Relaxed surfaces of KTlBa5Nb8O26 (P2)

Miller indices refer to the conventional cell with roughly a = 5.6 Å, b = 5.6 Å, c = 20.9 Å, beta = 97.7°. A slab's termination, or an adsorbate's site, needn't be the most stable one. Unless it was free, the lattice is the bulk crystal's, which may come from another functional.

A (001) slab (10 Ba, 2 K, 16 Nb, 52 O and 2 Tl atoms), relaxed in r2SCAN:
82
Lattice="7.943 0 0 -0.0013 7.943 0 0 0 36.2273" pbc="T T F"
Tl 7.453 7.406 8.429
O 1.331 1.285 9.557
O 5.627 1.287 9.559
O 1.331 5.583 9.558
O 5.627 5.582 9.56
Nb 1.476 1.431 11.261
Nb 5.482 1.432 11.262
Nb 1.476 5.438 11.262
Nb 5.482 5.438 11.263
O 3.479 1.439 11.708
O 1.483 3.434 11.707
O 5.474 3.434 11.709
O 3.478 5.43 11.709
O 7.451 1.435 11.825
O 7.45 5.434 11.826
O 1.478 7.406 11.825
O 5.477 7.406 11.826
Ba 3.476 3.436 13.575
Ba 7.447 3.437 13.621
Ba 3.475 7.409 13.621
Ba 7.447 7.409 13.668
O 1.519 1.463 14.126
O 5.452 1.463 14.126
O 1.519 5.394 14.126
O 5.451 5.395 14.126
Nb 1.483 1.465 16.011
Nb 5.448 1.464 16.011
Nb 1.481 5.43 16.011
Nb 5.446 5.428 16.011
O 3.487 1.42 16.092
O 7.459 1.445 16.071
O 1.485 3.427 16.094
O 5.504 3.427 16.091
O 3.487 5.422 16.094
O 7.459 5.399 16.069
O 1.524 7.399 16.069
O 5.462 7.399 16.071
O 1.502 1.441 18.114
O 5.471 1.443 18.114
K 3.475 3.438 18.119
Ba 7.447 3.438 18.114
O 1.499 5.415 18.114
O 5.473 5.412 18.114
Ba 3.475 7.409 18.114
K 7.446 7.41 18.108
O 7.458 1.457 20.133
O 7.457 5.382 20.136
O 1.521 7.398 20.135
O 5.462 7.398 20.133
O 3.487 1.417 20.158
Nb 1.477 1.46 20.216
Nb 5.456 1.461 20.217
O 1.498 3.426 20.156
O 5.487 3.426 20.158
Nb 1.478 5.438 20.216
O 3.486 5.422 20.156
Nb 5.457 5.439 20.216
O 1.48 1.423 22.101
O 5.491 1.423 22.101
O 1.479 5.434 22.101
O 5.49 5.434 22.101
Ba 3.476 3.438 22.56
Ba 7.448 3.438 22.606
Ba 3.476 7.41 22.606
Ba 7.448 7.409 22.652
O 3.48 1.464 24.402
O 1.507 3.434 24.402
O 5.451 3.435 24.401
O 3.479 5.407 24.401
O 7.451 1.459 24.52
O 7.451 5.412 24.518
O 1.503 7.407 24.519
O 5.454 7.407 24.518
Nb 1.511 1.467 24.966
Nb 5.448 1.466 24.966
Nb 1.51 5.403 24.965
Nb 5.447 5.403 24.964
O 1.657 1.612 26.67
O 5.302 1.611 26.669
O 1.655 5.258 26.668
O 5.303 5.258 26.667
Tl 3.479 3.432 27.798
